Relaxed surfaces of ReCu2Cl6 (R-3)

Miller indices refer to the conventional cell with roughly a = 6.2 Å, c = 17.4 Å. A slab's termination, or an adsorbate's site, needn't be the most stable one. Unless it was free, the lattice is the bulk crystal's, which may come from another functional.

A (0001) slab with CO added as an adsorbate (1 C, 24 Cl, 8 Cu, 1 O and 4 Re atoms), relaxed in r2SCAN with the first 18 atoms held:
38
Lattice="6.2072 0 0 0.0324 10.6972 0 0 0 23.0265" pbc="T T F"
Cl 5.335 1.687 5.867
Cl 2.108 3.72 5.876
Cl 5.042 5.262 5.872
Cl 2.248 7.035 5.867
Cl 5.228 9.069 5.876
Cl 1.955 10.611 5.872
Cu 3.131 1.759 6.094
Cu 0.044 7.108 6.094
Re 3.128 5.339 7.268
Re 0.041 10.688 7.268
Cu 6.214 3.571 8.585
Cu 3.126 8.92 8.585
Cl 4.304 0.078 8.677
Cl 1.035 1.603 8.674
Cl 4 3.641 8.682
Cl 1.217 5.427 8.677
Cl 4.155 6.952 8.674
Cl 0.912 8.99 8.682
Cl 1.931 3.449 11.845
Cl 5.353 5.228 11.824
Cl 2.116 7.268 11.825
Cl 5.041 8.799 11.838
Cl 5.2 1.921 11.869
Cu 3.143 5.305 11.918
Cu 0.05 10.646 11.942
Cl 2.264 10.577 11.854
Re 0.018 3.557 13.248
Re 3.139 8.856 13.237
Cu 3.119 1.755 14.435
Cl 1.059 5.203 14.6
Cl 4.042 7.146 14.609
Cl 1.19 8.941 14.602
Cl 0.913 1.868 14.659
Cl 4.32 3.614 14.658
Cl 4.146 10.475 14.656
Cu 6.227 7.108 15.443
C 6.208 7.117 17.261
O 6.193 7.119 18.394

A (0001) slab (24 Cl, 8 Cu and 4 Re atoms), relaxed in r2SCAN with the first 18 atoms held:
36
Lattice="6.2072 0 0 0.0324 10.6972 0 0 0 23.0265" pbc="T T F"
Cl 5.335 1.687 5.867
Cl 2.108 3.72 5.876
Cl 5.042 5.262 5.872
Cl 2.248 7.035 5.867
Cl 5.228 9.069 5.876
Cl 1.955 10.611 5.872
Cu 3.131 1.759 6.094
Cu 0.044 7.108 6.094
Re 3.128 5.339 7.268
Re 0.041 10.688 7.268
Cu 6.214 3.571 8.585
Cu 3.126 8.92 8.585
Cl 4.304 0.078 8.677
Cl 1.035 1.603 8.674
Cl 4 3.641 8.682
Cl 1.217 5.427 8.677
Cl 4.155 6.952 8.674
Cl 0.912 8.99 8.682
Cl 5.197 1.937 11.83
Cl 1.929 3.459 11.825
Cl 5.354 5.247 11.824
Cl 2.109 7.284 11.828
Cl 5.049 8.807 11.826
Cl 2.265 10.594 11.818
Cu 3.139 5.316 11.908
Cu 0.051 10.666 11.904
Re 0.018 3.548 13.237
Re 3.136 8.897 13.234
Cu 3.102 1.782 14.411
Cu 6.222 7.126 14.415
Cl 0.898 1.85 14.636
Cl 4.312 3.626 14.631
Cl 1.039 5.166 14.629
Cl 4.017 7.202 14.635
Cl 1.221 8.974 14.628
Cl 4.156 10.517 14.625
